Relaxed structures from a DFT study of the reaction Zr-O-H* + HfCl4 → Zr-O-HfCl3* + HCl (next cycle's ligand exchange; following O-H* + ZrCl4 → O-ZrCl3* + HCl and then O-ZrCl3* + H2O → O-ZrCl2(OH)* + HCl and then O-ZrCl2(OH)* + H2O → O-ZrCl(OH)2* + HCl and then O-ZrCl(OH)2* + H2O → O-Zr(OH)3* + HCl; the grafted Zr is bonded to one O and one OH of the surface) on α-cristobalite SiO2(101) with 4.9 single silanols per nm²

They can include metastable forms and reference structures, such as a clean host or a free molecule. Learned potentials proposed many of the starting structures, and made any amorphous part.

A slab (Cl3H17HfO67Si32Zr), relaxed in r2SCAN+rVV10 with the first 40 atoms held:
121
Lattice="12.8567 0 0 -2.0524 12.6918 0 0 0 27.5" pbc="T T F"
H 7.08 2.814 6
H 3.353 5.987 6
H -0.375 9.16 6
H 8.755 12.333 6
H 1.73 0.184 6.474
H 10.859 3.357 6.474
H 7.132 6.53 6.474
H 3.405 9.703 6.474
O 5.86 1.102 7.332
O 2.133 4.275 7.332
O 11.262 7.448 7.332
O 7.535 10.621 7.332
Si 6.589 2.542 7.355
Si 2.862 5.715 7.355
Si -0.866 8.888 7.355
Si 8.264 12.061 7.355
Si 2.254 0.295 7.843
O 9.267 0.518 7.773
Si 11.383 3.467 7.843
O 5.539 3.691 7.773
Si 7.656 6.64 7.843
O 1.812 6.864 7.773
Si 3.929 9.813 7.843
O 10.941 10.037 7.773
O 0 2.816 7.898
O 9.129 5.989 7.898
O 5.402 9.162 7.898
O 1.675 12.335 7.898
Si 5.232 0.017 8.345
O 2.383 1.84 8.29
Si 1.505 3.19 8.345
O 11.512 5.013 8.29
Si 10.634 6.363 8.345
O 7.785 8.186 8.29
Si 6.907 9.536 8.345
O 4.058 11.358 8.29
O 7.806 2.577 8.414
O 4.078 5.75 8.414
O 0.351 8.923 8.414
O 9.481 12.096 8.414
Si 9.107 1.721 8.849
Si 5.377 4.894 8.848
Si 1.65 8.063 8.847
O 10.409 2.675 8.864
O 6.681 5.846 8.864
O 2.95 9.022 8.864
Si 10.78 11.237 8.852
O -0.775 12.195 8.863
O 5.224 0.664 9.83
O 1.533 3.838 9.82
O 10.653 6.994 9.833
O 6.934 10.158 9.832
O 8.926 1.143 10.347
O 5.174 4.311 10.338
O 1.465 7.447 10.329
O 10.591 10.662 10.348
O 0.107 2.158 11.24
Si 4.595 0.399 11.291
Si 0.88 3.578 11.264
O 9.242 5.336 11.287
Si 10.015 6.757 11.296
O 5.501 8.503 11.295
Si 6.306 9.903 11.292
O 1.777 11.672 11.263
O -0.151 4.767 11.622
O 5.297 11.126 11.63
O 3.569 1.578 11.711
O 9.012 7.967 11.657
Si 1.993 7.657 11.843
Si 9.456 1.352 11.863
Si 5.719 4.513 11.851
Si -1.738 10.848 11.869
O 7.174 3.842 12.016
O 10.919 0.71 12.076
O 3.452 7.013 12.068
O -0.274 10.197 12.05
O 5.854 6.069 12.238
O 2.127 9.223 12.19
O -1.598 12.415 12.248
O 9.581 2.912 12.254
O 5.795 0.425 12.381
Si 12.465 1.086 12.356
O 2.054 3.605 12.376
Si 8.689 4.262 12.372
O 11.197 6.747 12.407
Si 4.985 7.423 12.402
O 7.472 9.938 12.407
Si 1.265 10.583 12.357
Si 5.083 12.298 12.713
O 8.411 0.575 12.83
Si 3.389 2.792 12.764
O 4.68 3.732 12.815
Si -0.323 5.911 12.751
O 0.945 6.908 12.827
Si 8.808 9.102 12.805
O 10.08 10.096 12.845
O -0.073 1.687 13.836
O 1.529 11.164 13.827
O 8.732 4.871 13.868
O 5.258 7.996 13.88
H 12.417 2.54 14.092
O -0.525 5.121 14.167
H 9.572 5.153 14.238
O 4.761 11.599 14.178
O 3.13 2.215 14.296
O 8.647 8.462 14.278
H 2.211 1.922 14.444
H 4.66 8.556 14.427
H 7.816 8.013 14.467
H 5.319 10.864 14.468
H -0.205 5.533 14.972
Zr 2.725 11.291 15.392
O 3.925 9.631 15.579
O 5.061 0.539 15.688
Cl 5.036 4.144 15.979
H 3.794 9.057 16.34
Hf 4.147 2.017 16.445
Cl 1.843 1.583 16.873
O 1.603 10.924 16.901
H 1.091 11.185 17.665
Cl 4.855 1.779 18.666

A slab (Cl3H17HfO67Si32Zr), relaxed in r2SCAN+rVV10 with the first 40 atoms held:
121
Lattice="12.8567 0 0 -2.0524 12.6918 0 0 0 27.5" pbc="T T F"
H 7.08 2.814 6
H 3.353 5.987 6
H -0.375 9.16 6
H 8.755 12.333 6
H 1.73 0.184 6.474
H 10.859 3.357 6.474
H 7.132 6.53 6.474
H 3.405 9.703 6.474
O 5.86 1.102 7.332
O 2.133 4.275 7.332
O 11.262 7.448 7.332
O 7.535 10.621 7.332
Si 6.589 2.542 7.355
Si 2.862 5.715 7.355
Si -0.866 8.888 7.355
Si 8.264 12.061 7.355
Si 2.254 0.294 7.843
O 9.266 0.518 7.774
Si 11.383 3.467 7.843
O 5.539 3.691 7.774
Si 7.656 6.64 7.843
O 1.812 6.864 7.774
Si 3.929 9.813 7.843
O 10.942 10.037 7.774
O 0 2.816 7.898
O 9.129 5.989 7.898
O 5.402 9.162 7.898
O 1.675 12.335 7.898
Si 5.232 0.017 8.345
O 2.383 1.84 8.29
Si 1.505 3.19 8.345
O 11.512 5.013 8.29
Si 10.634 6.363 8.345
O 7.785 8.186 8.29
Si 6.907 9.536 8.345
O 4.058 11.358 8.29
O 7.806 2.577 8.414
O 4.078 5.75 8.414
O 0.351 8.923 8.414
O 9.48 12.096 8.414
Si 1.647 8.064 8.842
Si 10.778 11.237 8.848
Si 9.105 1.718 8.853
O 10.408 2.671 8.866
Si 5.378 4.894 8.856
O 6.682 5.847 8.863
O 2.952 9.018 8.866
O -0.775 12.192 8.863
O 5.268 0.663 9.829
O 1.505 3.81 9.839
O 10.654 7.001 9.825
O 6.974 10.167 9.827
O 8.904 1.134 10.35
O 1.421 7.464 10.319
O 10.574 10.639 10.33
O 5.191 4.349 10.366
O 5.585 8.435 11.217
O 1.764 11.662 11.172
Si 4.595 0.386 11.265
O 0.113 2.138 11.307
Si 0.892 3.557 11.313
O 9.309 5.279 11.267
Si 10.047 6.722 11.292
Si 6.356 9.852 11.276
O 5.294 11.033 11.618
O 3.61 1.581 11.68
O -0.119 4.753 11.705
O 8.996 7.892 11.668
Si 1.981 7.661 11.82
Si 11.103 10.83 11.847
Si 9.434 1.301 11.872
Si 5.707 4.517 11.895
O 3.449 7.011 11.952
O -0.282 10.178 12.011
O 10.894 0.655 12.059
O 7.186 3.901 12.064
O 2.134 9.233 12.178
O -1.609 12.389 12.224
O 9.537 2.85 12.296
Si 4.958 7.439 12.332
Si 1.251 10.583 12.271
O 5.77 0.328 12.396
Si 12.43 1.052 12.387
O 2.082 3.564 12.404
Si 8.728 4.247 12.378
O 5.806 6.065 12.356
O 11.234 6.767 12.382
O 7.494 9.883 12.416
Si 5.069 12.203 12.689
O 8.382 0.492 12.826
Si 3.401 2.732 12.815
O 4.697 3.698 12.849
Si -0.304 5.929 12.806
O 0.97 6.927 12.833
Si 8.833 9.04 12.807
O 10.081 10.065 12.827
O 5.07 8.282 13.719
O 1.517 11.243 13.725
O 12.513 1.627 13.894
O 8.865 4.912 13.856
O 4.716 11.437 14.143
H 0.505 1.926 14.235
H 9.748 4.922 14.247
H 5.093 10.542 14.241
O 3.083 2.101 14.265
O -0.538 5.257 14.26
O 8.715 8.406 14.285
H 8.34 7.525 14.369
H 4.62 7.935 14.505
H 3.773 1.672 14.799
H -0.285 5.798 15.02
Zr 2.705 11.378 15.254
O 4.895 0.565 15.84
Cl 3.205 6.574 15.842
O 3.528 9.689 15.832
Cl -0.006 7.867 16.219
H 5.323 1.121 16.494
O 1.325 10.527 16.602
H 0.368 10.63 16.613
Hf 2.237 8.559 16.758
Cl 2.707 8.513 19.031

A slab (Cl3H17HfO67Si32Zr), relaxed in r2SCAN+rVV10 with the first 40 atoms held:
121
Lattice="12.8567 0 0 -2.0524 12.6918 0 0 0 27.5" pbc="T T F"
H 7.08 2.814 6
H 3.353 5.987 6
H -0.375 9.16 6
H 8.755 12.333 6
H 1.73 0.184 6.474
H 10.859 3.357 6.474
H 7.132 6.53 6.474
H 3.405 9.703 6.474
O 5.86 1.102 7.332
O 2.133 4.275 7.332
O 11.262 7.448 7.332
O 7.535 10.621 7.332
Si 6.589 2.542 7.355
Si 2.862 5.715 7.355
Si -0.866 8.888 7.355
Si 8.264 12.061 7.355
Si 2.254 0.294 7.843
O 9.266 0.518 7.774
Si 11.383 3.467 7.843
O 5.539 3.691 7.774
Si 7.656 6.64 7.843
O 1.812 6.864 7.774
Si 3.929 9.813 7.843
O 10.942 10.037 7.774
O 0 2.816 7.898
O 9.129 5.989 7.898
O 5.402 9.162 7.898
O 1.675 12.335 7.898
Si 5.232 0.017 8.345
O 2.383 1.84 8.29
Si 1.505 3.19 8.345
O 11.512 5.013 8.29
Si 10.634 6.363 8.345
O 7.785 8.186 8.29
Si 6.907 9.536 8.345
O 4.058 11.358 8.29
O 7.806 2.577 8.414
O 4.078 5.75 8.414
O 0.351 8.923 8.414
O 9.48 12.096 8.414
Si 9.107 1.721 8.849
Si 5.377 4.89 8.85
Si 1.647 8.065 8.843
Si 10.779 11.236 8.848
O 10.408 2.675 8.865
O 6.676 5.851 8.865
O 2.954 9.018 8.865
O -0.774 12.191 8.863
O 5.275 0.665 9.828
O 1.502 3.829 9.828
O 10.666 7.017 9.817
O 6.935 10.145 9.845
O 8.93 1.141 10.35
O 5.194 4.282 10.334
O 1.429 7.471 10.324
O 10.57 10.638 10.33
O 9.282 5.32 11.235
O 1.799 11.655 11.177
Si 4.602 0.392 11.267
O 0.156 2.149 11.317
Si 0.911 3.58 11.312
Si 10.052 6.745 11.281
Si 6.364 9.899 11.328
O 5.55 8.506 11.365
O 3.601 1.576 11.674
O -0.111 4.764 11.71
O 9.012 7.924 11.658
O 5.342 11.106 11.697
Si 5.735 4.455 11.85
Si 1.992 7.663 11.824
Si -1.725 10.828 11.837
Si 9.49 1.35 11.857
O 3.455 6.992 11.947
O 7.22 3.85 12.022
O -0.256 10.165 11.966
O 10.935 0.678 12.059
O 9.621 2.906 12.246
O 5.847 6.02 12.234
O 2.163 9.232 12.191
O -1.572 12.389 12.203
Si 8.747 4.262 12.341
Si 4.971 7.364 12.344
Si 1.267 10.58 12.273
O 5.775 0.364 12.405
Si 12.478 1.054 12.39
O 2.126 3.618 12.371
O 11.23 6.766 12.379
O 7.534 9.928 12.435
Si 5.105 12.313 12.726
O 8.417 0.603 12.834
Si 3.406 2.738 12.805
O 4.735 3.668 12.838
Si -0.301 5.939 12.812
O 0.971 6.942 12.837
Si 8.863 9.059 12.811
O 10.119 10.07 12.835
O 1.488 11.246 13.726
O 8.865 4.929 13.821
O 12.574 1.614 13.9
O 5.096 7.935 13.874
O 3.044 2.125 14.247
H 9.729 4.886 14.247
O 4.798 11.663 14.245
H 0.584 1.824 14.266
O -0.539 5.281 14.269
H 8.495 7.468 14.335
O 8.706 8.404 14.276
H 4.812 7.284 14.552
H 5.477 11.061 14.575
H 3.704 1.645 14.784
H 4.177 9.019 14.772
H -0.231 5.788 15.032
Zr 2.674 11.407 15.259
O 3.613 9.505 15.416
O 4.796 0.625 15.774
Cl 3.312 6.531 15.905
Cl 0.094 7.765 16.417
H 5.092 1.21 16.473
O 1.757 10.501 16.682
Hf 2.283 8.597 16.773
Cl 2.999 8.48 18.978
